Relaxed structures from a DFT study of interstitial H in amorphous InGaZnO4 of low density (5.24 g/cm³)

They can include metastable forms and reference structures, such as a clean host or a free molecule. Learned potentials proposed many of the starting structures, and made any amorphous part.

A periodic cell (Ga24HIn24O96Zn24, charge +1), relaxed in HSE06:
169
Lattice="13.4954 0 0 0 13.4954 0 0 0 13.4954" pbc="T T T"
Zn 11.481 1.93 0.039
H 0.273 1.029 0.11
O 9.927 9.68 0.096
O 9.608 1.631 0.21
O 4.72 11.079 0.173
O 4.447 1.049 0.312
Ga 6.024 7.745 0.31
In 8.942 13.185 0.293
O 1.955 12.537 0.431
O 13.105 0.376 0.46
O 12.807 10.418 0.609
Ga 0.762 5.935 0.696
O 2.545 6.294 0.699
O 2.015 9.542 0.682
O 6.042 5.936 0.763
Zn 8.359 2.88 0.917
O 0.652 4.099 0.956
O 10.779 12.432 0.968
Ga 11.078 10.631 1.082
Zn 2.171 2.854 1.194
Zn 8.924 8.364 1.214
Zn 3.078 11.033 1.21
In 5.906 12.389 1.185
O 4.657 8.039 1.538
Zn 0.379 9.105 1.53
O 3.744 3.68 1.712
In 4.219 5.695 1.822
O 13.428 7.104 1.838
O 7.933 12.289 1.826
O 11.812 2.129 2.023
Zn 1.236 13.361 2.025
O 10.3 7.562 2.295
In 11.694 0.082 2.378
In 4.513 1.884 2.436
Zn 13.122 3.495 2.425
Zn 11.668 6.363 2.624
O 2.135 1.43 2.689
O 8.792 3.211 2.716
O 5.114 13.465 2.803
O 11.192 10.306 2.947
O 6.089 10.818 2.894
O 11.509 4.494 2.977
Zn 4.869 9.252 3.006
O 8.471 9.317 3
O 6.031 3.119 3.118
O 13.303 12.551 3.124
Ga 7.924 11.037 3.174
Ga 10.474 2.749 3.277
O 3.413 10.796 3.256
O 10.191 0.821 3.548
O 0.416 9.563 3.493
Ga 10.145 8.865 3.567
O 4.341 5.791 3.828
Ga 12.745 10.91 3.823
Zn 0.564 7.486 3.85
Ga 7.565 2.786 4.025
O 0.36 3.479 4.242
In 4.897 11.991 4.22
O 2.306 7.859 4.328
Zn 2.197 9.8 4.426
O 12.535 6.554 4.534
O 8.993 11.779 4.487
In 1.868 2.219 4.617
Ga 8.984 0.102 4.726
O 3.9 2.541 4.768
In 5.17 4.223 4.791
O 5.083 8.6 4.879
O 7.643 1.26 5.006
In 12.164 4.434 5.024
O 10.547 3.117 5.097
O 10.413 8.436 5.304
In 3.796 7.03 5.433
O 7.149 3.939 5.456
O 12.297 11.149 5.577
O 6.373 11.16 5.591
Zn 10.448 11.622 5.916
Ga 6.248 9.379 6
O 4.35 12.947 6.002
O 2.069 1.035 6.309
Zn 4.247 1.381 6.28
O 2.11 10.632 6.267
In 11.928 7.295 6.402
O 9.899 13.484 6.382
O 4.661 5.405 6.498
Zn 10.474 1.879 6.618
O 7.618 8.396 6.754
Ga 9.379 8.817 6.774
Zn 2.521 12.552 6.814
O 12.094 5.247 6.931
O 0.012 8.466 6.956
O 12.28 2.241 7.127
In 7.291 2.988 7.24
In 0.095 10.63 7.153
O 2.987 7.757 7.265
O 9.689 10.52 7.339
In 5.712 11.936 7.412
O 5.427 2.059 7.637
In 0.561 1.308 7.742
O 5.498 9.724 7.728
In 3.418 9.746 7.818
O 1.01 3.439 7.873
Ga 12.722 3.862 7.934
O 10.531 7.847 7.86
O 0.819 12.616 7.886
O 8.921 2.044 8.037
Ga 1.327 7.769 8.031
Zn 8.8 13.472 8.043
Ga 5.083 5.344 8.267
O 3.764 11.835 8.38
Zn 6.839 8.021 8.526
O 6.945 13.111 8.457
O 6.792 4.575 8.595
O 12.364 10.897 8.814
O 1.661 9.4 8.962
Ga 10.548 10.79 8.957
Zn 1.835 4.618 9.094
O 0.841 6.364 9.086
O 5.392 6.961 9.132
O 3.768 4.544 9.256
O 9.973 12.493 9.285
In 5.676 1.127 9.446
O 8.397 7.147 9.497
O 13.345 1.03 9.673
O 12.144 3.793 9.666
Ga 10.128 7.799 9.656
Ga 7.814 5.425 9.932
In 0.076 12.413 9.887
Zn 8.895 2.367 10.095
O 9.919 9.546 10.243
Ga 3.659 12.107 10.227
O 9.186 4.285 10.303
Zn 10.888 5.01 10.382
Ga 12.158 2.119 10.496
O 11.455 6.826 10.525
O 10.478 1.408 10.744
O 7.256 1.519 10.71
O 5.186 13.007 10.708
Ga 1.873 9.675 10.805
O 3.605 10.349 10.828
O 2.287 13.157 10.802
In 0.068 6.823 10.94
O 4.414 2.129 11.042
Ga 3.66 3.803 10.965
O 1.813 3.97 11.031
Zn 5.17 6.654 11
Ga 10.466 13.064 10.951
Zn 7.057 12.487 11.25
O 6.901 10.547 11.253
O 0.696 10.949 11.258
O 6.957 5.823 11.488
O 12.159 12.639 11.477
O 1.615 8.055 11.626
O 9.109 12.224 11.908
O 4.507 5.004 12.042
In 8.696 9.985 11.997
Zn 5.196 10.135 12.028
O 12.483 2.813 12.187
O 4.869 8.095 12.308
In 5.963 1.608 12.437
Ga 0.635 3.624 12.422
In 2.883 0.549 12.545
O 0.05 5.563 12.514
Ga 6.196 4.828 12.812
In 0.055 11.939 12.971
O 1.541 2.034 13.074
O 6.925 13.382 13.093
O 6.879 3.238 13.321
In 3.045 8.073 13.333
O 7.582 8.501 13.402

A periodic cell (Ga24HIn24O96Zn24, charge -1), relaxed in r2SCAN:
169
Lattice="13.4954 0 0 0 13.4954 0 0 0 13.4954" pbc="T T T"
Zn 11.774 1.722 0.12
O 10.003 9.574 0.074
O 9.796 1.573 0.229
O 4.695 11.088 0.184
O 4.478 1.017 0.344
Ga 6.069 7.738 0.294
In 8.945 13.186 0.369
O 1.98 12.58 0.457
O 12.833 10.377 0.649
O 13.003 0.223 0.665
Ga 0.754 6 0.653
Zn 8.486 2.807 0.824
O 6.081 5.928 0.756
O 2.542 6.343 0.753
O 2.048 9.549 0.766
O 0.602 4.166 0.939
Ga 11.1 10.529 1.125
O 10.637 12.279 1.13
Zn 2.156 2.981 1.209
Zn 8.958 8.332 1.217
In 5.85 12.448 1.195
Zn 3.052 11.085 1.254
O 4.705 8.035 1.541
Zn 0.416 9.097 1.59
O 3.743 3.74 1.794
In 4.235 5.754 1.837
Zn 1.084 0.053 1.915
O 13.409 7.119 1.857
O 7.852 12.445 1.962
O 11.891 2.097 2.143
Zn 13.123 3.542 2.429
O 10.249 7.509 2.357
In 11.699 13.483 2.413
In 4.452 1.885 2.457
Zn 11.682 6.366 2.636
O 2.107 1.507 2.668
O 8.808 3.151 2.664
O 6.078 10.801 2.9
O 5.035 13.46 2.852
O 11.482 4.503 2.991
Zn 4.847 9.249 3.008
O 8.49 9.359 2.969
O 11.248 10.22 2.998
O 6.037 3.074 3.111
Ga 7.909 11.068 3.186
O 13.345 12.539 3.248
Ga 10.488 2.7 3.273
O 3.404 10.755 3.275
O 10.167 0.782 3.554
Ga 10.13 8.849 3.607
O 0.439 9.529 3.559
O 4.469 5.871 3.841
Zn 0.553 7.473 3.9
Ga 12.78 10.895 3.884
Ga 7.59 2.769 3.993
In 4.87 11.958 4.241
O 0.378 3.58 4.252
O 2.315 7.819 4.326
Zn 2.21 9.77 4.473
O 8.991 11.752 4.532
In 1.83 2.243 4.62
O 12.51 6.564 4.562
Ga 8.984 0.083 4.758
O 3.885 2.549 4.756
In 5.185 4.22 4.764
O 5.031 8.645 4.913
In 12.122 4.43 5.044
O 7.676 1.293 5.082
O 10.498 3.097 5.1
O 10.377 8.419 5.346
O 7.181 3.957 5.414
In 3.791 7.024 5.479
O 12.292 11.087 5.641
O 6.388 11.167 5.608
Zn 10.46 11.586 5.94
Ga 6.245 9.385 6.011
O 4.346 12.951 6.014
O 2.083 1.047 6.313
Zn 4.214 1.386 6.269
O 2.143 10.626 6.289
O 9.931 13.457 6.406
O 4.636 5.367 6.496
In 11.917 7.303 6.451
Zn 10.493 1.859 6.623
O 7.595 8.365 6.737
Ga 9.351 8.815 6.82
Zn 2.529 12.55 6.827
O 12.03 5.242 6.961
O 0.028 8.466 6.962
O 12.313 2.257 7.061
In 7.31 2.917 7.164
In 0.122 10.617 7.221
O 2.972 7.754 7.323
O 9.651 10.529 7.371
In 5.717 11.949 7.431
O 5.422 2.038 7.606
In 0.586 1.331 7.765
O 5.526 9.708 7.771
O 1.013 3.476 7.893
Ga 12.717 3.866 7.947
O 10.516 7.87 7.91
In 3.431 9.746 7.887
O 0.851 12.621 7.908
O 8.943 2.008 8.024
Ga 1.302 7.779 8.111
Zn 8.832 13.44 8.061
Ga 5.055 5.295 8.268
O 3.777 11.863 8.393
Zn 6.764 8.027 8.52
O 6.97 13.122 8.463
O 6.753 4.503 8.56
O 12.352 10.941 8.854
O 1.632 9.465 8.978
Ga 10.538 10.759 8.993
Zn 1.773 4.729 9.131
O 0.75 6.398 9.143
O 5.342 6.925 9.129
O 3.726 4.532 9.249
O 9.936 12.458 9.339
In 5.678 1.14 9.444
O 8.295 7.116 9.43
O 12.073 3.726 9.646
O 13.34 1.027 9.678
Ga 10.031 7.739 9.696
Ga 7.751 5.385 9.894
In 0.124 12.423 9.939
Zn 8.879 2.293 10.075
O 9.847 9.516 10.24
Ga 3.663 12.143 10.249
O 9.074 4.193 10.28
Zn 10.79 4.902 10.364
Ga 12.159 2.099 10.54
O 11.185 6.683 10.614
O 7.308 1.354 10.73
O 10.474 1.385 10.729
O 5.196 13.028 10.736
H 12.902 8.771 10.769
O 3.645 10.371 10.787
O 2.301 13.239 10.77
Ga 1.894 9.665 10.852
O 4.497 2.185 11.014
Ga 3.624 3.807 10.969
O 1.788 3.967 10.962
Zn 5.117 6.652 11.007
In 13.394 7.127 10.996
Ga 10.471 13.053 10.992
Zn 7.124 12.559 11.226
O 6.915 10.613 11.277
O 0.796 11.01 11.343
O 6.92 5.809 11.464
O 12.171 12.663 11.513
O 1.928 8.014 11.598
In 8.708 9.993 12.026
Zn 5.208 10.179 12.027
O 9.14 12.21 11.974
O 4.48 4.994 12.077
O 12.519 2.803 12.211
O 4.955 8.124 12.301
In 5.971 1.594 12.447
Ga 0.643 3.693 12.388
O 0.104 5.662 12.445
In 2.833 0.57 12.593
Ga 6.198 4.805 12.807
O 1.743 2.244 13.019
In 0.035 11.972 13.052
O 6.952 13.383 13.119
O 6.957 3.225 13.291
In 3.099 8.112 13.338
O 7.622 8.517 13.412

A periodic cell (Ga24HIn24O96Zn24, charge -1), relaxed in HSE06:
169
Lattice="13.4954 0 0 0 13.4954 0 0 0 13.4954" pbc="T T T"
Zn 11.768 1.735 0.11
O 10 9.579 0.074
O 9.787 1.568 0.226
O 4.709 11.105 0.203
O 4.472 1.043 0.32
Ga 6.075 7.726 0.3
In 8.953 13.185 0.356
O 1.96 12.577 0.469
O 12.827 10.389 0.63
O 12.99 0.221 0.656
Ga 0.773 5.991 0.658
Zn 8.489 2.82 0.819
O 6.068 5.915 0.754
O 2.558 6.343 0.77
O 2.075 9.534 0.799
O 0.608 4.166 0.951
Ga 11.099 10.533 1.121
O 10.63 12.278 1.145
Zn 2.161 2.983 1.215
Zn 8.968 8.317 1.208
In 5.874 12.443 1.199
Zn 3.059 11.088 1.254
O 4.729 8.029 1.554
Zn 0.413 9.115 1.576
O 3.756 3.733 1.785
In 4.245 5.743 1.845
O 13.419 7.119 1.845
Zn 1.069 0.052 1.924
O 7.868 12.417 1.929
O 11.877 2.103 2.131
In 11.69 0.001 2.399
In 4.464 1.889 2.433
Zn 13.122 3.533 2.436
O 10.241 7.486 2.362
Zn 11.693 6.366 2.625
O 2.106 1.506 2.679
O 8.803 3.149 2.667
O 5.037 13.466 2.828
O 6.091 10.817 2.913
O 11.49 4.506 2.99
Zn 4.87 9.255 3.016
O 8.499 9.353 2.959
O 11.252 10.193 2.986
O 6.021 3.076 3.125
Ga 7.923 11.06 3.171
O 13.313 12.541 3.241
Ga 10.486 2.705 3.273
O 3.426 10.767 3.296
O 0.439 9.545 3.548
O 10.185 0.788 3.559
Ga 10.127 8.829 3.602
O 4.426 5.846 3.846
Zn 0.554 7.485 3.88
Ga 12.766 10.895 3.875
Ga 7.578 2.764 3.989
In 4.882 11.982 4.234
O 0.374 3.557 4.263
O 2.304 7.828 4.356
Zn 2.209 9.779 4.466
O 8.988 11.753 4.518
In 1.84 2.243 4.622
O 12.52 6.569 4.567
Ga 8.986 0.081 4.737
O 3.876 2.566 4.784
In 5.176 4.222 4.771
O 5.057 8.613 4.909
O 7.664 1.267 5.026
In 12.132 4.441 5.028
O 10.523 3.105 5.094
O 10.369 8.398 5.34
O 7.165 3.937 5.419
In 3.788 7.029 5.477
O 12.284 11.088 5.63
O 6.357 11.168 5.613
Zn 10.447 11.59 5.94
Ga 6.227 9.39 6.02
O 4.329 12.956 6.005
O 2.058 1.053 6.313
Zn 4.217 1.391 6.282
O 2.111 10.629 6.297
O 9.914 13.46 6.392
O 4.651 5.391 6.493
In 11.919 7.294 6.45
Zn 10.484 1.86 6.609
O 7.589 8.392 6.756
Ga 9.354 8.796 6.816
Zn 2.508 12.554 6.825
O 12.049 5.235 6.942
O 0.001 8.469 7.004
O 12.298 2.234 7.087
In 7.296 2.959 7.192
In 0.097 10.621 7.21
O 2.956 7.768 7.311
O 9.674 10.504 7.365
In 5.682 11.948 7.422
O 5.435 2.044 7.616
In 0.572 1.327 7.766
O 5.486 9.724 7.756
O 0.991 3.463 7.906
Ga 12.698 3.851 7.94
O 10.505 7.836 7.899
In 3.404 9.756 7.871
O 0.825 12.621 7.908
O 8.919 2.02 8.011
Zn 8.814 13.443 8.046
Ga 1.301 7.786 8.125
Ga 5.05 5.32 8.267
O 3.76 11.865 8.395
O 6.949 13.12 8.415
Zn 6.778 8.015 8.525
O 6.754 4.537 8.561
O 12.342 10.942 8.844
O 1.651 9.457 9
Ga 10.531 10.757 8.992
Zn 1.765 4.714 9.137
O 5.345 6.937 9.137
O 3.725 4.546 9.234
O 0.772 6.407 9.167
O 9.917 12.45 9.333
In 5.709 1.131 9.436
O 8.308 7.113 9.443
O 12.055 3.717 9.637
O 13.345 1.015 9.68
Ga 10.045 7.733 9.694
Ga 7.758 5.391 9.907
In 0.1 12.414 9.926
Zn 8.891 2.296 10.074
O 9.851 9.509 10.238
O 9.075 4.198 10.289
Ga 3.67 12.157 10.253
Zn 10.795 4.9 10.387
Ga 12.166 2.096 10.53
O 11.195 6.684 10.616
O 7.323 1.341 10.725
O 10.485 1.378 10.721
O 5.218 13.024 10.707
H 12.912 8.762 10.805
O 3.642 10.4 10.82
O 2.332 13.257 10.801
Ga 3.647 3.805 10.943
Ga 1.901 9.682 10.867
O 4.557 2.21 10.978
O 1.811 3.946 10.966
Zn 5.125 6.66 11.017
In 13.417 7.124 11.01
Ga 10.463 13.05 10.979
O 6.929 10.606 11.313
O 0.803 11.039 11.336
Zn 7.121 12.551 11.25
O 6.924 5.809 11.472
O 12.16 12.649 11.498
O 1.926 8.045 11.636
In 8.718 9.981 12.027
Zn 5.207 10.18 12.042
O 9.148 12.206 11.979
O 4.491 4.99 12.058
O 12.532 2.804 12.197
O 4.95 8.123 12.322
In 5.974 1.595 12.431
Ga 0.66 3.684 12.386
O 0.136 5.657 12.448
In 2.814 0.561 12.626
Ga 6.195 4.8 12.803
O 1.738 2.237 13.032
In 0.02 11.983 13.04
O 6.953 13.401 13.13
O 6.954 3.221 13.28
In 3.107 8.106 13.359
O 7.633 8.482 13.402

A periodic cell (Ga24HIn24O96Zn24, charge -1), relaxed in r2SCAN:
169
Lattice="13.4954 0 0 0 13.4954 0 0 0 13.4954" pbc="T T T"
Zn 11.741 1.672 0.067
O 9.77 1.526 0.151
O 4.725 11.045 0.232
In 8.902 13.139 0.205
O 4.557 0.937 0.35
Ga 6.024 7.76 0.326
O 2.008 12.596 0.4
O 12.994 0.203 0.632
O 12.819 10.395 0.597
Ga 0.739 5.953 0.725
O 2.529 6.304 0.728
O 2.023 9.58 0.722
Zn 8.5 2.768 0.795
O 6.089 5.948 0.785
O 0.64 4.116 0.976
Ga 11.077 10.526 1.048
Zn 8.945 8.334 1.144
O 10.572 12.265 1.077
In 5.782 12.591 1.063
Zn 2.189 2.921 1.176
Zn 3.056 11.103 1.26
O 4.66 8.024 1.577
Zn 0.385 9.124 1.564
O 3.808 3.692 1.657
In 4.241 5.711 1.848
O 7.776 12.418 1.785
Zn 1.087 0.039 1.868
O 13.41 7.129 1.867
O 11.861 2.081 2.079
O 10.246 7.506 2.292
Zn 13.124 3.474 2.43
In 11.663 13.46 2.352
In 4.498 1.902 2.494
O 2.123 1.489 2.627
O 8.829 3.168 2.616
Zn 11.659 6.353 2.627
O 8.51 9.391 2.859
O 11.253 10.212 2.93
O 5.086 13.477 2.864
O 11.503 4.487 2.976
Zn 4.851 9.279 3.02
O 6.084 10.796 2.991
O 6.036 3.149 3.132
Ga 7.901 11.095 3.069
Ga 10.493 2.69 3.248
O 13.324 12.542 3.198
O 3.414 10.797 3.282
O 10.184 0.781 3.539
Ga 10.121 8.854 3.537
O 0.44 9.545 3.532
Ga 12.763 10.903 3.838
O 4.372 5.761 3.866
Zn 0.563 7.488 3.877
Ga 7.616 2.852 3.968
O 0.381 3.535 4.243
O 2.321 7.841 4.321
In 4.919 11.996 4.278
O 8.964 11.788 4.429
O 12.521 6.552 4.525
Zn 2.217 9.794 4.451
In 1.847 2.202 4.585
Ga 8.95 0.113 4.711
O 3.894 2.509 4.767
In 5.199 4.179 4.862
O 5.049 8.642 4.931
O 7.677 1.347 5.01
In 12.138 4.404 5.028
O 10.506 3.084 5.079
O 10.351 8.409 5.28
O 7.263 4.066 5.372
In 3.808 7.011 5.449
O 12.249 11.098 5.592
O 6.4 11.191 5.72
Zn 10.405 11.609 5.875
Ga 6.246 9.397 6.047
O 4.369 12.946 6.08
O 2.041 0.997 6.253
O 2.128 10.607 6.291
Zn 4.192 1.398 6.388
In 11.902 7.297 6.382
O 9.844 13.457 6.385
O 4.648 5.38 6.544
Zn 10.496 1.836 6.603
O 7.595 8.351 6.76
Ga 9.344 8.807 6.77
O 12.065 5.246 6.937
O 0.003 8.467 6.924
Zn 2.56 12.538 6.87
O 12.309 2.267 7.057
In 7.415 3.055 7.15
In 0.102 10.639 7.157
O 2.971 7.711 7.287
O 9.654 10.52 7.315
O 5.573 2.214 7.452
In 5.71 11.949 7.541
In 0.59 1.306 7.724
O 1.038 3.45 7.845
O 10.511 7.843 7.849
O 5.533 9.66 7.817
Ga 12.743 3.867 7.927
In 3.429 9.684 7.861
O 0.846 12.605 7.897
O 8.981 2.038 8.008
Ga 1.292 7.763 8.021
Zn 8.746 13.489 8.067
Ga 5.116 5.307 8.306
O 3.747 11.72 8.433
H 3.733 0.855 8.506
O 6.869 4.648 8.542
Zn 6.788 8.069 8.576
O 12.366 10.903 8.819
O 6.961 13.013 8.75
Ga 10.548 10.806 8.92
Zn 1.901 4.623 9.035
O 0.822 6.322 9.031
O 1.629 9.369 8.988
O 5.365 6.944 9.175
O 10.007 12.523 9.225
O 3.817 4.474 9.316
In 5.303 1.275 9.361
O 8.374 7.203 9.537
O 13.292 1.054 9.624
O 12.158 3.804 9.659
Ga 10.129 7.815 9.653
Ga 7.817 5.457 9.936
In 0.096 12.439 9.919
Zn 8.791 2.389 10.034
O 9.915 9.569 10.204
O 9.188 4.3 10.279
Zn 10.882 5.028 10.328
Ga 3.575 12.116 10.253
O 6.991 1.826 10.492
Ga 12.103 2.121 10.49
O 11.472 6.826 10.483
O 10.393 1.437 10.665
Ga 1.818 9.66 10.842
O 2.149 13.12 10.809
O 5.037 13.072 10.812
In 0.117 6.727 10.928
O 3.544 10.356 10.9
Zn 6.952 12.468 10.928
Ga 10.461 13.088 10.909
O 1.731 4.215 11.021
Zn 5.168 6.65 11.043
Ga 3.556 3.864 11.091
O 4.205 2.151 11.216
O 6.852 10.527 11.171
O 0.586 10.887 11.287
O 6.958 5.811 11.507
O 12.159 12.758 11.487
O 1.629 8.011 11.641
O 9.134 12.171 11.824
In 8.672 10.007 11.953
O 4.507 5.032 12.121
Zn 5.179 10.177 12.054
O 12.492 2.77 12.178
In 5.965 1.617 12.348
O 4.869 8.111 12.327
Ga 0.603 3.652 12.418
In 2.911 0.612 12.497
O 13.437 5.577 12.577
Ga 6.227 4.806 12.851
O 6.958 13.364 12.865
O 1.745 2.242 12.959
In 0.062 11.988 12.999
O 6.946 3.205 13.309
In 3.039 8.098 13.36
O 7.562 8.545 13.383
O 9.992 9.559 13.476

A periodic cell (Ga24HIn24O96Zn24, charge -1), relaxed in HSE06:
169
Lattice="13.4954 0 0 0 13.4954 0 0 0 13.4954" pbc="T T T"
Zn 11.737 1.687 0.062
O 9.764 1.519 0.159
O 4.74 11.068 0.245
In 8.909 13.137 0.212
O 4.563 0.941 0.325
Ga 6.024 7.748 0.332
O 1.992 12.599 0.398
O 12.975 0.197 0.626
O 12.81 10.404 0.574
Ga 0.755 5.942 0.719
O 2.543 6.301 0.743
O 2.042 9.569 0.74
Zn 8.505 2.781 0.793
O 6.067 5.935 0.782
O 0.645 4.113 0.975
In 5.784 12.622 1.043
Zn 8.949 8.32 1.14
Ga 11.076 10.525 1.05
O 10.554 12.255 1.115
Zn 2.193 2.916 1.184
Zn 3.062 11.108 1.252
Zn 0.382 9.141 1.548
O 4.675 8.018 1.586
O 3.81 3.684 1.671
O 13.419 7.124 1.848
O 7.762 12.404 1.762
Zn 1.076 0.04 1.866
In 4.246 5.698 1.86
O 11.857 2.086 2.074
O 10.226 7.477 2.304
In 11.659 13.47 2.344
Zn 13.129 3.469 2.435
In 4.503 1.909 2.505
O 2.111 1.491 2.643
O 8.829 3.165 2.623
Zn 11.668 6.355 2.614
O 8.522 9.394 2.845
O 5.07 13.482 2.842
O 11.265 10.172 2.919
O 11.515 4.49 2.971
Zn 4.867 9.278 3.031
O 6.096 10.794 3.02
O 6.027 3.157 3.145
Ga 7.904 11.092 3.055
Ga 10.496 2.695 3.248
O 13.299 12.537 3.186
O 3.428 10.801 3.295
O 10.207 0.787 3.548
Ga 10.114 8.834 3.535
O 0.443 9.555 3.519
Ga 12.753 10.899 3.83
O 4.347 5.748 3.871
Zn 0.563 7.497 3.854
Ga 7.608 2.842 3.967
O 0.383 3.525 4.252
O 2.311 7.843 4.346
In 4.926 12.008 4.264
Zn 2.215 9.799 4.447
O 8.967 11.787 4.41
O 12.527 6.561 4.529
In 1.855 2.208 4.592
Ga 8.954 0.107 4.687
O 3.892 2.524 4.782
O 7.654 1.307 4.942
In 5.198 4.188 4.865
O 5.063 8.612 4.933
In 12.148 4.42 5.01
O 10.532 3.096 5.071
O 10.344 8.391 5.279
O 7.253 4.041 5.382
In 3.801 7.013 5.449
O 12.247 11.101 5.581
O 6.372 11.189 5.724
Zn 10.395 11.612 5.874
Ga 6.232 9.399 6.05
O 4.353 12.945 6.059
O 2.02 1.012 6.255
O 2.099 10.607 6.299
Zn 4.209 1.399 6.391
In 11.904 7.293 6.382
O 9.827 13.461 6.371
O 4.665 5.401 6.538
Zn 10.488 1.839 6.587
O 7.593 8.376 6.772
Ga 9.348 8.791 6.771
O 12.079 5.241 6.916
Zn 2.546 12.543 6.866
O 13.468 8.474 6.973
O 12.296 2.247 7.078
In 0.08 10.651 7.15
In 7.4 3.101 7.188
O 2.948 7.716 7.277
O 9.685 10.497 7.312
O 5.583 2.225 7.463
In 5.677 11.948 7.524
In 0.579 1.312 7.724
O 10.503 7.812 7.845
In 3.407 9.684 7.846
O 5.5 9.662 7.802
O 1.014 3.452 7.857
Ga 12.721 3.856 7.918
O 0.83 12.613 7.894
O 8.962 2.055 7.993
Ga 1.284 7.771 8.042
Zn 8.73 0 8.052
Ga 5.104 5.327 8.306
O 3.736 11.709 8.427
H 3.783 0.801 8.496
O 6.862 4.678 8.554
Zn 6.785 8.069 8.574
O 6.935 13.014 8.702
O 12.364 10.925 8.813
Ga 10.549 10.81 8.922
O 1.653 9.359 9.012
Zn 1.871 4.626 9.055
O 0.822 6.349 9.078
O 5.363 6.952 9.183
O 9.971 12.512 9.233
In 5.347 1.238 9.347
O 3.803 4.49 9.297
O 8.38 7.209 9.544
O 13.304 1.054 9.625
O 12.128 3.792 9.645
Ga 10.133 7.817 9.652
In 0.104 12.447 9.913
Zn 8.809 2.4 10.032
Ga 7.82 5.473 9.951
O 9.925 9.568 10.204
Ga 3.587 12.121 10.246
O 9.185 4.315 10.291
Zn 10.89 5.026 10.355
O 7.009 1.809 10.486
Ga 12.111 2.117 10.483
O 11.467 6.836 10.506
O 10.406 1.429 10.661
O 2.176 13.132 10.811
O 5.061 13.055 10.799
Ga 1.83 9.677 10.858
O 3.548 10.376 10.921
Ga 10.461 13.084 10.903
O 1.754 4.161 11.018
In 0.098 6.779 10.953
Zn 6.952 12.455 10.962
Ga 3.578 3.845 11.057
Zn 5.169 6.654 11.052
O 4.232 2.14 11.193
O 6.874 10.522 11.205
O 0.607 10.919 11.283
O 6.962 5.822 11.518
O 12.161 12.752 11.468
O 1.606 8.044 11.676
O 9.158 12.165 11.849
In 8.692 10.004 11.958
O 4.522 5.01 12.092
Zn 5.181 10.178 12.069
O 12.505 2.771 12.168
In 5.973 1.624 12.331
O 4.857 8.108 12.346
Ga 0.623 3.636 12.412
In 2.912 0.614 12.497
O 13.481 5.575 12.56
Ga 6.227 4.803 12.845
O 6.973 13.388 12.867
O 1.747 2.225 12.974
In 0.051 11.998 12.991
O 6.951 3.206 13.292
In 3.043 8.09 13.383
O 7.564 8.517 13.382
O 9.994 9.554 13.478
